Relaxed structures: amorphous SiO2/HfO2 with an oxide layer of 75% Ge and 25% Ga

Each slab has the added oxide between SiO2 below and HfO2 above. Learned potentials melted, quenched and relaxed it. DFT then relaxed only its middle, for up to 12 steps.

A slab (Ga2Ge6Hf24O111Si24), relaxed in r2SCAN:
167
Lattice="10.5 0 0 0 10.5 0 0 0 29" pbc="T T F"
O 3.533 9.895 5.215
O 1.272 0.677 5.303
O 3.287 2.171 5.271
O 3.229 7.18 5.564
O 9.991 2.781 5.657
Si 2.821 0.724 5.818
O 2.45 4.68 5.781
O 9.232 0.253 6.007
O 5.011 3.895 5.958
Si 0.002 1.269 6.064
O 7.404 2.807 6.114
Si 3.462 3.5 6.177
Si 3.416 8.642 6.245
Si 2.376 6.126 6.475
Si 8.826 3.444 6.585
O 0.836 6.633 6.637
O 8.62 5.064 6.684
Si 6.089 3.212 6.962
O 1.993 8.897 7.041
O 7.237 9.408 7.132
O 4.726 8.61 7.178
Si 8.752 9.887 7.306
O 3.221 0.674 7.424
O 6.768 6.92 7.378
O 9.786 8.64 7.479
O 0.48 1.343 7.624
Si 0.744 7.982 7.568
O 5.498 1.942 7.784
O 3.233 3.182 7.777
Si 7.53 5.58 7.8
Si 6.188 8.374 7.796
O 6.457 4.384 8.013
O 3.021 6.167 7.99
O 9.069 2.975 8.127
Si 3.953 1.817 8.326
O 8.807 0.345 8.625
Si 9.789 1.639 8.684
O 1.09 7.596 9.083
O 8.32 5.643 9.224
Si 2.434 6.745 9.398
O 6.032 8.512 9.409
O 3.944 1.788 9.929
O 3.56 7.725 9.96
O 10.376 1.897 10.129
O 1.991 5.682 10.523
Si 4.827 8.524 10.495
O 7.939 3.24 10.62
Si 8.55 4.78 10.566
O 4.392 10.008 10.891
O 10.098 4.701 11.018
Si 4.578 1.057 11.238
O 6.2 1.323 11.38
Si 0.71 5.764 11.539
O 10.475 7.211 11.503
O 7.693 5.545 11.712
Ga 0.06 1.297 11.774
Si 7.342 2.364 11.834
O 10.395 10.024 11.766
O 5.26 7.843 11.88
O 3.769 1.45 12.576
Ge 10.436 8.55 12.622
O 8.696 1.755 12.697
O 1.221 2.24 12.744
O 6.641 3.338 12.904
Si 6.943 4.937 12.987
O 1.281 5.501 13.034
O 5.461 5.561 13.066
Si 5.075 7.113 13.277
O 8.884 8.256 13.441
Si 2.592 2.057 13.559
O 1.263 8.338 13.707
O 3.792 7.166 14.238
O 6.265 7.79 14.21
O 7.357 0.072 14.341
O 3.163 3.399 14.253
O 7.884 5.126 14.275
Ge 8.651 1.256 14.462
Hf 1.776 6.615 14.532
Ge 7.684 8.854 14.475
O 10.159 0.421 14.815
O 2.265 1.038 14.823
O 10.49 6.608 15.501
Si 1.067 0.431 15.734
O 8.154 2.396 15.694
O 4.797 9.439 15.736
Ga 7.242 4.645 15.844
O 5.531 5.551 15.806
Hf 4.081 4.096 15.866
O 5.019 2.131 16.022
O 2.599 5.47 16.179
O 7.536 8.524 16.184
Hf 5.554 7.609 16.282
O 1.597 9.517 16.33
Ge 4.932 0.474 16.483
Si 9.818 6.425 16.902
O 8.341 5.65 17.01
O 0.714 1.342 17.055
O 6.701 3.86 17.425
O 6.428 0.251 17.541
Hf 7.555 1.992 17.699
O 4.096 7.579 17.747
O 9.51 7.769 17.786
O 3.848 0.29 17.904
O 4.03 4.119 17.855
O 0.17 5.493 17.907
O 6.575 7.378 18.072
Hf 2.538 9.11 18.054
O 8.896 0.441 18.161
Hf 2.369 5.419 18.352
Hf 7.878 9.043 18.36
O 1.676 7.415 18.531
Ge 0.125 0.777 18.639
O 1.705 3.615 18.641
O 8.707 3.43 18.737
Ge 7.777 4.978 18.671
O 0.999 9.855 19.106
O 6.292 2.097 19.34
Hf 5.143 7.391 19.548
Hf 5.05 0.384 19.599
Hf 4.939 3.704 19.557
Hf 0.074 3.968 19.6
O 6.338 5.309 19.619
Hf 10.467 7.258 19.627
O 6.298 9.223 19.705
O 10.467 1.96 19.857
O 3.83 5.641 19.935
O 8.959 5.709 19.886
O 3.758 9.066 19.938
O 8.955 8.759 20.006
O 3.862 2.043 20.081
O 1.106 5.634 20.201
O 4.912 0.317 21.678
O 10.164 0.307 21.693
O 4.913 3.814 21.679
O 10.166 3.809 21.695
O 4.914 7.316 21.675
O 10.165 7.311 21.696
O 2.385 0.311 21.874
O 7.638 0.32 21.885
O 2.388 3.814 21.877
O 7.639 3.817 21.884
O 2.385 7.314 21.872
O 7.642 7.319 21.884
Hf 3.505 2.063 22.16
Hf 8.756 2.067 22.179
Hf 3.504 5.566 22.159
Hf 8.757 5.567 22.18
Hf 3.504 9.064 22.157
Hf 8.756 9.069 22.178
Hf 0.923 0.31 23.272
Hf 6.164 0.319 23.267
Hf 0.925 3.811 23.274
Hf 6.166 3.818 23.267
Hf 0.924 7.312 23.274
Hf 6.166 7.319 23.264
O 4.875 2.07 23.635
O 10.133 2.061 23.648
O 4.873 5.571 23.634
O 4.873 9.068 23.631
O 2.075 2.06 23.692
O 7.316 2.07 23.702
O 2.071 5.565 23.692
O 7.313 5.569 23.697
O 10.128 5.559 23.652
O 2.073 9.059 23.692
O 7.313 9.07 23.697
O 10.129 9.067 23.651

A slab (Ga2Ge6Hf24O111Si24), relaxed in r2SCAN:
167
Lattice="10.5 0 0 0 10.5 0 0 0 29" pbc="T T F"
O 6.418 1.572 5.298
O 6.151 4.342 5.324
O 4.098 6.416 5.299
O 1.29 6.825 5.343
O 9.166 7.465 5.443
O 8.534 3.008 5.471
O 7.341 9.453 5.605
O 0.769 2.7 5.87
Si 6.956 3.012 5.867
O 10.021 4.987 5.933
Si 5.498 5.743 5.931
O 6.619 6.899 5.875
O 4.811 10.078 5.863
Si 2.75 7.057 6.038
Si 6.309 0.128 6.057
Si 10.364 6.546 6.073
Si 7.791 7.989 6.158
O 2.642 0.963 6.328
Si 9.867 3.431 6.278
O 2.774 8.665 6.269
Si 3.431 10.082 6.692
Si 2.055 2.389 6.826
O 3.116 3.634 6.846
O 5.06 5.32 7.438
O 2.64 6.227 7.432
O 6.863 2.955 7.5
O 6.517 0.387 7.642
O 10.346 6.828 7.684
Si 3.524 4.917 7.791
O 8.091 8.083 7.765
O 9.66 3.035 7.853
O 3.594 10.123 8.298
O 1.585 2.335 8.384
Si 6.589 1.735 8.528
Si 9.029 7.041 8.604
O 8.13 5.674 8.778
Si 0.11 2.418 9.079
O 5.196 1.957 9.319
O 3.557 4.506 9.342
O 7.747 1.625 9.619
O 10.422 0.905 9.729
Si 3.67 9.627 9.834
O 9.27 7.686 10.063
O 4.923 8.617 10.077
Si 7.433 5.56 10.241
O 2.401 8.729 10.233
O 6.231 4.468 10.259
O 10.482 3.419 10.363
Si 4.614 4.595 10.553
O 6.768 6.957 10.741
O 3.775 0.443 10.827
Si 4.826 1.67 10.873
O 0.813 6.798 11.109
Si 7.72 1.417 11.224
O 8.749 5.417 11.199
O 4.404 6.088 11.176
Si 5.305 7.467 11.154
Si 10.261 0.368 11.287
O 4.339 3.175 11.417
Si 9.692 6.771 11.358
Si 1.517 8.237 11.492
O 8.655 0.143 11.554
O 6.173 1.249 11.695
O 0.508 9.506 11.692
O 8.36 2.743 11.88
Si 9.971 3.099 11.908
O 0.199 1.641 12.228
O 5.198 8.119 12.617
O 2.832 4.685 12.825
O 2.33 7.893 12.845
O 9.542 7.166 12.905
O 10.251 4.175 13.037
Ge 3.803 3.527 13.637
Ga 2.491 6.298 13.635
O 4.386 1.899 13.779
Ga 9.867 5.707 13.959
O 5.364 4.257 14.223
Si 5.071 8.092 14.22
O 4.171 6.721 14.678
O 6.609 7.994 14.74
O 1.127 5.61 14.764
O 4.306 9.364 14.824
O 7.965 1.936 14.9
Hf 6.028 2.287 14.988
O 8.594 5.873 15.234
O 3.156 3.792 15.414
O 9.788 10.416 15.586
Ge 7.677 7.189 15.849
Ge 9.338 1.603 15.922
O 0.091 2.85 15.923
O 0.921 7.914 15.87
Hf 4.691 5.191 16.013
O 1.921 0.082 16.336
Hf 1.356 4.3 16.254
Ge 0.556 9.555 16.408
O 5.302 1.152 16.46
O 5.888 3.573 16.519
Hf 3.882 10.13 16.581
O 6.355 6.261 16.716
O 8.381 8.094 17.14
O 2.973 5.541 17.221
O 0.254 5.691 17.358
O 5.191 8.922 17.427
Ge 1.279 7.223 17.513
O 8.862 1.498 17.579
O 2.74 8.42 17.78
O 3.386 1.481 18.071
Hf 5.098 2.59 18.14
O 0.237 8.72 18.164
O 8.221 4.795 18.337
Ge 6.763 5.675 18.382
O 5.184 4.839 18.47
O 1.454 3.816 18.828
Hf 8.681 8.499 19.117
Hf 10.026 4.948 19.192
O 6.488 2.074 19.252
Hf 3.21 5.287 19.316
O 1.611 6.673 19.288
O 6.903 7.136 19.312
Hf 5.49 8.683 19.278
O 7.094 9.842 19.268
Hf 8.314 1.365 19.425
Hf 2.204 1.971 19.53
O 1.428 0.195 19.591
Hf 2.146 8.91 19.633
O 9.522 3.089 19.929
O 3.863 3.283 19.86
O 9.524 6.773 19.907
O 4.203 6.93 19.919
O 4.008 9.918 19.903
O 9.422 10.229 19.958
O 2.868 1.517 21.552
O 8.118 1.517 21.555
O 2.868 5.019 21.553
O 8.118 5.018 21.555
O 2.869 8.517 21.552
O 8.119 8.515 21.554
O 5.397 5.016 21.749
O 5.397 8.517 21.749
O 0.146 1.514 21.755
O 5.397 1.516 21.75
O 0.146 5.014 21.753
O 0.147 8.515 21.752
Hf 4.285 3.267 22.035
Hf 9.534 3.264 22.041
Hf 4.284 6.766 22.035
Hf 9.534 6.764 22.04
Hf 4.286 10.268 22.037
Hf 9.536 10.262 22.04
Hf 1.622 1.514 23.14
Hf 6.871 1.515 23.14
Hf 1.622 5.013 23.14
Hf 6.871 5.015 23.14
Hf 1.623 8.513 23.139
Hf 6.87 8.515 23.139
O 2.917 3.266 23.508
O 8.167 3.267 23.514
O 2.918 6.766 23.511
O 8.167 6.766 23.514
O 2.919 10.266 23.509
O 8.168 10.265 23.512
O 0.476 3.264 23.568
O 5.726 3.267 23.563
O 0.478 6.764 23.564
O 5.726 6.767 23.561
O 0.477 10.263 23.565
O 5.726 10.267 23.562

A slab (Ga2Ge6Hf24O111Si24), relaxed in r2SCAN:
167
Lattice="10.5 0 0 0 10.5 0 0 0 29" pbc="T T F"
O 2.559 4.74 5.192
O 4.433 6.752 5.206
O 5.259 4.156 5.262
O 10.474 4.151 5.529
Si 4.066 5.213 5.64
O 2.59 8.597 5.639
O 5.955 1.586 5.747
O 5.133 9.379 5.702
O 7.864 3.404 5.94
O 10.284 9.016 5.917
Si 4.122 8.143 6.045
Si 6.244 3.152 6.126
Si 1.242 4.993 6.144
O 0.971 6.608 6.175
O 7.634 10.082 6.203
Si 1.165 8.214 6.346
Si 6.064 0.06 6.36
Si 9.262 3.897 6.604
Si 8.955 9.348 6.843
O 3.843 5.244 7.239
O 9.126 5.378 7.246
O 8.441 7.936 7.416
O 4.256 7.725 7.643
O 5.896 3.523 7.672
O 1.379 4.453 7.696
O 9.848 2.943 7.819
O 5.434 0.229 7.86
O 1.408 8.662 7.88
O 6.817 6.023 8.02
Si 8.358 6.497 8.096
O 9.446 10.3 8.056
Si 3.867 6.323 8.433
Si 6.134 4.733 8.733
Si 0.545 3.571 8.793
O 7.515 1.452 9.055
Si 6.242 0.415 9.241
O 1.541 2.442 9.349
O 2.589 6.805 9.31
Si 2.072 8.362 9.323
Si 8.591 0.218 9.352
O 4.855 5.507 9.424
O 3.273 9.437 9.489
O 8.946 6.561 9.608
O 7.304 9.695 9.646
O 6.895 4.062 9.991
O 10.452 4.465 10.003
O 5.095 0.723 10.322
O 9.645 0.422 10.552
O 1.13 8.544 10.642
Si 3.778 10.345 10.707
Si 9.608 5.634 10.773
Si 1.967 2.26 10.896
O 2.594 0.821 11.169
O 3.082 3.379 11.281
O 8.478 2.477 11.448
Si 7.49 3.747 11.466
Si 9.718 1.54 11.73
O 0.605 2.34 11.744
O 8.465 5.023 11.749
O 0.062 6.485 11.753
O 4.12 9.402 11.94
Si 0.792 7.885 12.096
O 6.407 3.354 12.593
Ge 3.492 3.74 12.926
O 2.082 7.67 13.047
O 10.259 8.822 12.972
O 6.083 0.136 13.193
O 9.599 0.868 13.187
O 4.007 5.366 13.154
Si 4.882 9.569 13.353
Ga 6.05 1.913 13.685
O 1.973 3.467 13.833
O 5.075 8.031 13.821
O 4.312 2.575 14.011
Si 9.92 10.025 13.982
Hf 3.463 6.915 14.197
O 3.873 10.2 14.516
O 8.625 9.801 14.947
O 0.693 10.305 15.018
O 7.008 1.57 15.289
O 1.979 5.875 15.284
Hf 2.653 3.165 15.59
Si 7.472 0.12 15.764
O 4.088 4.55 15.93
O 6.209 9.525 15.965
O 7.064 4.979 16.149
O 9.942 5.479 16.172
O 3.705 7.878 16.298
Hf 4.177 9.978 16.386
Ge 0.912 6.422 16.47
O 3.419 1.544 16.562
O 0.2 8.029 16.562
Ge 0.768 9.681 16.631
O 1.115 3.097 16.927
Ge 5.492 4.661 16.872
Ge 8.43 5.685 16.953
O 7.96 10.422 17.375
O 8.161 7.337 17.539
O 2.294 9.564 17.544
Ga 6.996 8.761 17.556
O 0.037 0.309 17.795
O 1.838 6.248 18.044
O 5.127 0.504 18.068
O 5.503 3.394 18.08
O 5.182 5.957 18.069
Ge 0.458 2.228 18.316
Hf 3.642 7.479 18.327
O 5.347 8.551 18.35
Hf 3.896 2.038 18.532
O 8.766 5.209 18.624
O 9.139 2.223 18.68
O 1.961 1.439 18.908
Hf 8.834 0.119 19.363
O 7.585 8.927 19.491
O 10.236 8.902 19.542
O 0.502 3.605 19.573
O 3.48 3.813 19.584
Hf 8.81 7.255 19.64
Hf 1.526 10.035 19.657
Hf 5.379 4.807 19.805
Hf 1.818 5.084 19.793
O 3.272 8.919 19.75
Hf 5.418 10.051 19.818
Hf 8.804 3.768 20.013
O 7.063 0.791 20.235
O 6.929 3.608 20.213
O 3.614 6.251 20.171
O 0.019 0.867 20.334
O 3.97 0.975 20.266
O 0.063 6.236 20.285
O 7.087 6.343 20.295
O 1.843 4.971 21.882
O 5.345 4.971 21.882
O 8.846 4.971 21.881
O 1.845 10.22 21.883
O 5.343 10.22 21.883
O 8.847 10.22 21.884
O 1.845 2.245 22.075
O 5.345 2.246 22.078
O 8.842 2.246 22.075
O 1.844 7.497 22.074
O 5.345 7.497 22.077
O 8.844 7.496 22.075
Hf 0.093 1.131 22.365
Hf 3.594 1.131 22.366
Hf 7.093 1.131 22.366
Hf 0.093 6.381 22.364
Hf 3.594 6.382 22.364
Hf 7.094 6.382 22.364
Hf 1.845 3.717 23.465
Hf 5.345 3.717 23.465
Hf 8.844 3.718 23.465
Hf 1.845 8.967 23.466
Hf 5.345 8.967 23.467
Hf 8.846 8.967 23.467
O 0.093 5.011 23.838
O 3.593 5.011 23.838
O 7.096 5.011 23.838
O 0.095 10.261 23.84
O 3.594 10.261 23.841
O 7.094 10.26 23.84
O 0.094 2.57 23.888
O 3.595 2.57 23.891
O 7.094 2.569 23.893
O 0.095 7.819 23.89
O 3.593 7.819 23.89
O 7.095 7.819 23.892

A slab (Ga2Ge6Hf24O111Si24), relaxed in r2SCAN:
167
Lattice="10.5 0 0 0 10.5 0 0 0 29" pbc="T T F"
O 8.712 0.802 5.237
O 3.571 0.845 5.404
O 0.924 1.578 5.352
O 3.072 6.178 5.393
O 9.361 3.34 5.479
O 2.744 3.464 5.493
O 6.132 10.405 5.635
O 8.337 8.736 5.679
Si 9.87 1.815 5.817
O 0.664 5.128 5.8
Si 2.43 1.911 5.921
O 8.807 6.131 5.889
O 4.128 8.732 5.863
Si 2.249 4.91 6.041
Si 7.721 10.218 5.981
Si 9.651 4.77 6.223
Si 4.583 10.281 6.162
Si 3.612 7.319 6.449
Si 8.448 7.494 6.719
O 4.711 6.505 7.327
O 9.931 1.533 7.42
O 7.008 7.413 7.413
O 2.51 1.845 7.548
O 2.352 7.602 7.459
O 7.852 10.403 7.593
O 2.392 4.998 7.666
O 4.439 0.126 7.765
O 9.295 4.494 7.795
O 9.434 7.773 7.997
O 7.606 2.42 8.089
O 6.715 4.896 8.177
Si 6.062 6.389 8.188
Si 8.604 1.15 8.274
Si 7.96 3.932 8.548
Si 2.115 6.365 8.498
Si 3.667 1.329 8.567
O 4.771 2.489 8.943
Si 10.314 8.281 9.244
O 0.667 9.696 9.168
O 0.841 6.992 9.352
O 5.901 6.761 9.709
O 8.691 0.649 9.811
O 2.784 0.735 9.777
O 3.053 5.973 9.888
O 8.832 3.65 9.973
Si 1.242 0.396 10.149
O 0.422 1.797 10.079
O 1.023 4.282 10.188
O 9.227 8.605 10.44
Si 4.851 2.7 10.578
Si 10.302 3.23 10.557
O 4.22 8.944 10.596
O 6.714 9.658 10.709
Ga 4.585 7.188 10.822
Si 8.3 9.923 10.81
Si 2.431 4.716 10.856
O 3.457 3.479 11.022
O 6.062 3.684 10.974
O 5.001 1.168 11.13
Si 5.229 10.034 11.268
O 1.225 10.357 11.674
O 10.158 3.223 12.164
O 7.824 5.579 12.185
O 4.91 6.074 12.213
Ge 6.199 4.899 12.275
O 2.114 5.378 12.296
O 8.623 10.418 12.33
O 1.798 7.983 12.378
O 5.055 9.712 12.841
O 10.231 6.378 12.92
Si 1.317 6.594 13.015
Si 1.33 9.428 12.979
Si 8.652 6.392 13.305
O 8.044 7.888 13.358
O 0.986 1.553 13.706
Si 0.003 2.832 13.681
O 6.557 1.27 13.828
O 6.225 4.042 13.762
O 10.488 9.168 13.848
Ge 8.768 9.426 13.764
Ge 5.163 0.301 14.186
O 2.369 9.854 14.172
O 3.893 1.52 14.44
O 0.863 4.015 14.388
O 9.146 2.647 14.517
O 1.903 6.57 14.575
Ge 2.26 1.013 14.779
O 8.556 5.731 14.811
Hf 7.228 2.754 14.866
Ge 2.174 4.857 15.065
O 3.823 4.445 15.171
O 8.213 9.867 15.336
O 5.269 9.741 15.543
Ge 7.684 6.014 16.306
O 1.769 1.481 16.366
O 6.594 4.615 16.38
O 6.744 7.454 16.382
O 6.818 1.674 16.516
Ga 4.763 4.624 16.719
O 1.653 5.226 16.684
Hf 6.83 9.414 16.693
Hf 2.34 7.291 17.167
O 8.994 6.01 17.548
O 4.08 6.248 17.606
O 9.871 3.11 17.894
O 4.466 3.193 17.86
O 2.969 8.903 18.005
O 10.356 10.43 17.964
Hf 0.84 1.581 18.123
O 5.499 10.364 18.145
Hf 0.344 4.913 18.178
Hf 6.14 1.908 18.328
O 1.096 6.819 18.503
O 7.978 8.799 18.471
O 7.027 3.579 18.984
O 1.674 3.657 18.973
O 2.508 1.149 19.175
O 7.765 1.158 19.299
O 6.779 6.456 19.267
Hf 3.926 10.121 19.323
Hf 8.652 6.944 19.433
Hf 4.907 6.585 19.456
Hf 9.137 10.142 19.467
Hf 8.722 3.013 19.621
Hf 3.435 3.052 19.623
O 9.701 5.011 19.933
O 4.83 1.518 20.037
O 10.182 1.477 20.075
O 4.493 4.787 20.108
O 4.739 8.444 20.117
O 9.89 8.379 20.146
O 3.483 3.153 21.718
O 8.738 3.171 21.717
O 3.488 6.642 21.723
O 8.74 6.671 21.716
O 3.482 10.165 21.727
O 8.735 10.16 21.725
O 0.76 3.164 21.919
O 6.012 3.162 21.905
O 0.767 6.665 21.916
O 6.013 6.658 21.907
O 0.761 10.162 21.931
O 6.007 10.163 21.921
Hf 4.891 1.414 22.207
Hf 10.148 1.414 22.209
Hf 4.892 4.908 22.201
Hf 10.148 4.917 22.203
Hf 4.899 8.408 22.205
Hf 10.148 8.412 22.214
Hf 2.232 3.16 23.306
Hf 7.476 3.166 23.297
Hf 2.231 6.656 23.308
Hf 7.481 6.662 23.297
Hf 2.232 10.16 23.315
Hf 7.479 10.164 23.305
O 1.081 1.415 23.74
O 3.522 1.413 23.683
O 6.329 1.419 23.73
O 8.768 1.42 23.671
O 1.078 4.914 23.735
O 3.521 4.9 23.677
O 6.327 4.913 23.727
O 8.768 4.921 23.668
O 1.083 8.406 23.745
O 3.523 8.404 23.671
O 6.332 8.41 23.729
O 8.771 8.413 23.681

A slab (Ga2Ge6Hf24O111Si24), relaxed in r2SCAN:
167
Lattice="10.5 0 0 0 10.5 0 0 0 29" pbc="T T F"
O 4.519 5.859 5.139
O 4.384 8.617 5.241
O 6.736 7.377 5.278
O 4.951 3.143 5.473
O 8.844 5.83 5.616
O 5.227 0.574 5.676
Si 5.155 7.275 5.662
O 8.979 3.137 5.815
O 2.621 10.382 5.928
O 0.638 4.596 6.072
Si 4.517 4.554 6.13
Si 4.161 9.939 6.147
Si 8.043 7.101 6.213
O 8.569 0.456 6.321
Si 9.541 4.578 6.332
O 9.036 8.365 6.275
O 1.422 2.11 6.383
Si 5.426 1.963 6.49
Si 8.461 1.982 6.837
O 3.075 4.313 6.823
Si 1.624 3.633 6.937
Si 1.598 0.597 6.963
O 6.899 2.22 7.056
Si 9.264 9.726 7.111
O 5.689 4.797 7.237
O 0.322 10.137 7.156
O 5.017 7.252 7.288
O 7.51 6.721 7.71
O 4.508 1.939 7.844
O 4.37 9.854 7.787
O 9.303 4.631 7.965
Si 6.006 6.187 8.009
O 9.339 2.092 8.218
O 2.257 0.732 8.442
O 1.1 3.578 8.49
Si 3.866 0.668 8.628
O 8.564 9.489 8.579
Si 10.008 3.449 8.85
O 5.529 5.996 9.544
Si 9.267 9.715 10.037
O 4.429 0.603 10.122
O 10.451 0.356 10.202
O 9.587 3.534 10.389
O 9.993 8.353 10.587
O 2.991 5.974 10.797
Si 4.598 6.339 10.816
O 4.641 7.95 11.048
O 8.029 10.05 11.032
O 2.378 1.164 11.498
Si 0.827 0.693 11.559
Si 3.95 0.817 11.644
O 1.001 4.495 11.714
Si 10.235 3.523 11.875
Si 1.93 5.753 12.033
O 5.228 5.626 12.148
Si 0.044 8.365 12.128
O 0.108 1.982 12.232
O 1.01 7.087 12.346
O 4.923 1.899 12.38
O 0.831 9.784 12.385
Si 4.849 8.55 12.538
O 4.186 10.007 12.552
Ge 7.817 9.479 12.671
O 6.428 8.481 12.884
O 9.247 4.123 13.012
O 9.214 8.488 13.101
O 2.763 5.312 13.358
O 7.435 0.44 13.541
Ge 6.058 1.538 13.678
Ge 4.362 5.941 13.662
O 4.109 7.685 13.692
O 6.888 3.031 13.948
Ge 8.511 3.395 14.425
O 9.645 2.115 14.838
O 5.093 1.026 15.049
O 5.276 5.394 14.996
O 1.399 0.823 15.731
O 1.217 3.52 15.696
O 8.173 4.42 15.834
O 10.261 6.27 15.832
Si 0.382 2.121 15.882
O 2.566 5.979 15.961
Ga 1.259 7.111 16.417
Si 2.222 4.492 16.535
O 0.648 8.838 16.452
Ge 5.813 0.729 16.612
Ga 5.596 5.91 16.644
Si 1.793 10.027 16.617
Ge 8.861 5.858 16.702
O 3.237 9.298 16.669
O 6.607 9.671 16.669
O 3.599 3.735 16.811
O 7.306 6.771 16.779
O 7.02 1.968 16.898
O 10.217 2.104 17.349
O 4.605 1.037 17.908
O 5.718 4.65 18.017
O 1.464 4.85 18.003
O 5.091 7.08 18.051
Hf 7.257 8.484 18.115
Hf 7.349 3.362 18.222
O 9.043 4.755 18.159
O 1.518 10.284 18.226
O 9.214 7.237 18.264
O 1.876 7.457 18.366
O 8.844 9.736 18.54
Hf 4.067 3.108 18.633
Hf 3.77 8.633 18.572
O 2.073 2.443 18.695
Hf 0.198 3.331 18.85
Hf 0.13 8.735 18.799
O 5.64 9.301 19.03
O 5.944 2.531 19.433
O 8.71 2.54 19.41
O 3.707 4.811 19.786
Hf 1.953 5.997 19.868
Hf 5.506 5.953 19.852
Hf 5.335 0.602 19.975
Hf 9.047 0.684 20.019
Hf 1.97 0.858 19.983
Hf 8.929 5.997 19.951
O 3.482 9.984 20.039
O 7.237 4.873 20.067
O 7.208 7.397 20.13
O 0.211 4.892 20.234
O 3.704 7.304 20.316
O 0.261 10.047 20.317
O 7.216 0.302 20.433
O 0.214 7.404 20.384
O 3.715 1.999 20.474
O 0.304 2.075 20.479
O 1.97 0.992 22.077
O 5.463 0.989 22.079
O 8.957 0.989 22.079
O 1.967 6.248 22.053
O 5.46 6.243 22.057
O 8.959 6.244 22.053
O 1.967 3.518 22.262
O 5.463 3.516 22.273
O 8.963 3.515 22.268
O 1.969 8.775 22.251
O 5.472 8.773 22.254
O 8.967 8.773 22.252
Hf 0.218 7.658 22.531
Hf 3.719 7.655 22.532
Hf 7.217 7.655 22.535
Hf 0.215 2.404 22.56
Hf 3.714 2.4 22.565
Hf 7.212 2.402 22.566
Hf 1.966 4.996 23.642
Hf 5.463 4.996 23.649
Hf 8.964 4.996 23.644
Hf 1.97 10.234 23.655
Hf 5.47 10.234 23.658
Hf 8.967 10.233 23.657
O 0.217 1.029 24.03
O 3.716 1.028 24.039
O 7.212 1.03 24.04
O 0.214 6.288 24.003
O 3.712 6.288 24.01
O 7.212 6.288 24.011
O 0.217 3.848 24.078
O 3.711 3.846 24.085
O 7.215 3.849 24.083
O 0.219 9.086 24.069
O 3.72 9.084 24.069
O 7.221 9.085 24.074
